Relaxed crystal structures

Cs2CrCl6 (Fm-3m), relaxed in r2SCAN+rVV10:
{"group": "Fm-3m", "cell": {"a": 10.087}, "sites": [["Cs", "8c", 0.25, 0.25, 0.25], ["Cr", "4a", 0, 0, 0], ["Cl", "24e", 0.2281, 0, 0]]}

Li2CrCl6 (P-31m), relaxed in r2SCAN+rVV10:
{"group": "P-31m", "cell": {"a": 6.065, "c": 5.403}, "sites": [["Li", "2d", "1/3", "2/3", 0.5], ["Cr", "1a", 0, 0, 0], ["Cl", "6k", 0.316, 0, 0.2401]]}

Li2CrI6 (C2/m), relaxed in r2SCAN+rVV10:
{"group": "C2/m", "cell": {"a": 7.079, "b": 12.4, "c": 6.443, "beta": 95.87}, "sites": [["Li", "4g", 0, 0.3256, 0], ["Cr", "2c", 0, 0, 0.5], ["I", "4i", 0.3266, 0, 0.2977], ["I", "8j", 0.1588, 0.159, 0.7528]]}
